Relaxed structures: Pnnm InS(010) on P63/mmc MoTe2(0001)

4 cells of InS(010) on 7 of MoTe2(0001), with [10-2] along [5-4-10]; the film is strained by +4.5% and +2.7% in the plane and −1.3% along its normal. The learned potential PET-MAD placed the film on the substrate, for up to three pairs of terminations. DFT then relaxed up to 6 Å on each side of the interface, with the rest of the substrate held and the rest of the film rigid, and the same atoms of each slab alone.

The interface (40 In, 28 Mo, 40 S and 56 Te atoms), relaxed in r2SCAN+rVV10:
164
Lattice="-1.7729 9.2123 0 -7.0916 -6.1415 0 0 0 67.2" pbc="T T F"
Te -7.097 -2.047 6.899
Te -3.551 -2.047 6.899
Te -5.324 1.024 6.899
Te -1.778 1.024 6.899
Te -7.097 4.094 6.899
Te -3.551 4.094 6.899
Te -1.778 7.165 6.899
Mo -7.099 -4.094 8.689
Mo -5.326 -1.023 8.689
Mo -1.78 -1.023 8.689
Mo -7.099 2.048 8.689
Mo -3.553 2.048 8.689
Mo -5.326 5.119 8.689
Mo -1.78 5.119 8.689
Te -7.098 -2.047 10.483
Te -3.552 -2.047 10.483
Te -5.325 1.023 10.483
Te -1.779 1.023 10.483
Te -7.098 4.094 10.483
Te -3.552 4.094 10.483
Te -1.779 7.165 10.483
Te -7.092 -4.094 13.96
Te -5.319 -1.024 13.96
Te -1.773 -1.024 13.96
Te -7.092 2.047 13.96
Te -3.546 2.047 13.96
Te -5.319 5.118 13.96
Te -1.773 5.118 13.96
Mo -7.092 -2.047 15.756
Mo -3.546 -2.047 15.756
Mo -5.319 1.024 15.756
Mo -1.773 1.024 15.756
Mo -7.092 4.094 15.756
Mo -3.546 4.094 15.756
Mo -1.773 7.165 15.756
Te -7.092 -4.094 17.551
Te -5.319 -1.024 17.551
Te -1.773 -1.024 17.551
Te -7.092 2.047 17.551
Te -3.546 2.047 17.551
Te -5.319 5.118 17.551
Te -1.773 5.118 17.551
Te -7.092 -2.047 21.08
Te -3.546 -2.047 21.08
Te -5.319 1.024 21.08
Te -1.773 1.024 21.08
Te -7.092 4.094 21.08
Te -3.546 4.094 21.08
Te -1.773 7.165 21.08
Mo -7.092 -4.094 22.875
Mo -5.319 -1.024 22.875
Mo -1.773 -1.024 22.875
Mo -7.092 2.047 22.875
Mo -3.546 2.047 22.875
Mo -5.319 5.118 22.875
Mo -1.773 5.118 22.875
Te -7.092 -2.047 24.671
Te -3.546 -2.047 24.671
Te -5.319 1.024 24.671
Te -1.773 1.024 24.671
Te -7.092 4.094 24.671
Te -3.546 4.094 24.671
Te -1.773 7.165 24.671
Te -7.087 -4.093 28.146
Te -5.303 -1.029 28.146
Te -1.766 -1.025 28.146
Te -7.083 2.047 28.146
Te -5.303 5.108 28.149
Te -1.767 5.12 28.144
Te -3.536 2.038 28.151
Mo -3.531 -2.061 29.944
Mo -7.084 -2.041 29.934
Mo -5.314 1.015 29.943
Mo -1.764 1.016 29.945
Mo -7.087 4.095 29.937
Mo -3.528 4.08 29.945
Mo -1.768 7.168 29.937
Te -7.084 -4.074 31.725
Te -5.301 -1.036 31.728
Te -1.766 -1.031 31.736
Te -3.542 2.026 31.732
Te -7.087 2.056 31.726
Te -5.303 5.094 31.726
Te -1.76 5.13 31.73
S -3.691 -2.634 34.97
S -0.191 0.347 35.023
S -6.355 0.399 34.978
S -2.843 3.459 35.014
In -4.316 -0.501 36.001
In -6.981 2.539 35.997
In -0.782 2.534 35.987
In -3.434 5.639 35.987
In -6.742 -2.603 38.33
In -3.188 0.485 38.34
In -5.852 3.547 38.334
In -2.307 6.618 38.335
S -4.233 -3.113 38.669
S -6.893 -0.047 38.671
S -0.684 -0.039 38.677
S -3.344 3.037 38.675
S -7.337 -3.111 40.716
S -3.791 -0.041 40.716
S -6.451 3.03 40.716
S -2.905 6.101 40.716
In -7.175 -5.661 41.075
In -3.629 -2.591 41.075
In -6.288 0.48 41.075
In -2.743 3.551 41.075
In -4.474 -3.409 43.612
In -7.133 -0.338 43.612
In -0.928 -0.338 43.612
In -3.587 2.733 43.612
S -6.974 -2.892 43.968
S -3.428 0.179 43.968
S -6.088 3.249 43.968
S -2.542 6.32 43.968
S -3.875 -2.89 46
S -6.534 0.18 46
S -0.329 0.18 46
S -2.988 3.251 46
In -7.578 -3.408 46.355
In -4.032 -0.337 46.355
In -6.692 2.733 46.355
In -3.146 5.804 46.355
In -6.732 -2.589 48.892
In -3.186 0.482 48.892
In -5.846 3.553 48.892
In -2.3 6.624 48.892
S -4.236 -3.109 49.25
S -6.895 -0.038 49.25
S -0.69 -0.038 49.25
S -3.349 3.033 49.25
S -7.337 -3.111 51.275
S -3.791 -0.041 51.275
S -6.451 3.03 51.275
S -2.905 6.101 51.275
In -7.175 -5.661 51.635
In -3.629 -2.591 51.635
In -6.288 0.48 51.635
In -2.743 3.551 51.635
In -4.474 -3.409 54.171
In -7.133 -0.338 54.171
In -0.928 -0.338 54.171
In -3.587 2.733 54.171
S -6.974 -2.892 54.527
S -3.428 0.179 54.527
S -6.088 3.249 54.527
S -2.542 6.32 54.527
S -3.882 -2.899 56.584
S -6.542 0.172 56.584
S -0.337 0.172 56.584
S -2.996 3.243 56.584
In -7.58 -3.414 56.91
In -4.034 -0.343 56.91
In -6.694 2.727 56.91
In -3.148 5.798 56.91
In -6.464 -2.464 59.279
In -2.918 0.607 59.279
In -5.577 3.678 59.279
In -2.031 6.748 59.279
S -4.436 -3.391 60.304
S -7.095 -0.321 60.304
S -0.89 -0.321 60.304
S -3.549 2.75 60.304

The strained slab of Pnnm InS(010) alone (40 In and 40 S atoms), relaxed in r2SCAN+rVV10:
80
Lattice="-1.7729 9.2123 0 -7.0916 -6.1415 0 0 0 38.4" pbc="T T F"
S -3.675 -2.638 6.519
S -6.336 0.435 6.523
S -0.132 0.432 6.524
S -2.79 3.503 6.522
In -4.303 -0.492 7.54
In -6.96 2.582 7.54
In -0.756 2.58 7.541
In -3.413 5.651 7.537
In -6.746 -2.607 9.913
In -3.201 0.462 9.912
In -5.859 3.534 9.912
In -2.317 6.603 9.911
S -4.243 -3.125 10.241
S -6.906 -0.055 10.24
S -0.698 -0.056 10.242
S -3.357 3.015 10.242
S -7.357 -3.13 12.293
S -3.812 -0.06 12.293
S -6.471 3.011 12.293
S -2.925 6.082 12.293
In -3.649 -2.61 12.652
In -6.309 0.461 12.652
In -0.104 0.461 12.652
In -2.763 3.532 12.652
In -4.494 -3.428 15.189
In -7.154 -0.357 15.189
In -0.948 -0.357 15.189
In -3.608 2.714 15.189
S -6.994 -2.911 15.545
S -3.449 0.16 15.545
S -6.108 3.23 15.545
S -2.562 6.301 15.545
S -3.895 -2.91 17.577
S -6.555 0.161 17.577
S -0.349 0.161 17.577
S -3.009 3.232 17.577
In -7.599 -3.427 17.932
In -4.053 -0.356 17.932
In -6.712 2.714 17.932
In -3.166 5.785 17.932
In -6.752 -2.608 20.469
In -3.207 0.463 20.469
In -5.866 3.534 20.469
In -2.32 6.605 20.469
S -4.256 -3.128 20.827
S -6.915 -0.057 20.827
S -0.71 -0.057 20.827
S -3.369 3.014 20.827
S -7.357 -3.13 22.852
S -3.812 -0.06 22.852
S -6.471 3.011 22.852
S -2.925 6.082 22.852
In -3.649 -2.61 23.212
In -6.309 0.461 23.212
In -0.104 0.461 23.212
In -2.763 3.532 23.212
In -4.494 -3.428 25.748
In -7.154 -0.357 25.748
In -0.948 -0.357 25.748
In -3.608 2.714 25.748
S -6.994 -2.911 26.104
S -3.449 0.16 26.104
S -6.108 3.23 26.104
S -2.562 6.301 26.104
S -3.903 -2.918 28.161
S -6.562 0.153 28.161
S -0.357 0.153 28.161
S -3.016 3.224 28.161
In -7.601 -3.433 28.486
In -4.055 -0.362 28.486
In -6.714 2.708 28.486
In -3.168 5.779 28.486
In -6.484 -2.483 30.856
In -2.938 0.588 30.856
In -5.598 3.659 30.856
In -2.052 6.729 30.856
S -4.456 -3.41 31.881
S -7.115 -0.34 31.881
S -0.91 -0.34 31.881
S -3.569 2.731 31.881
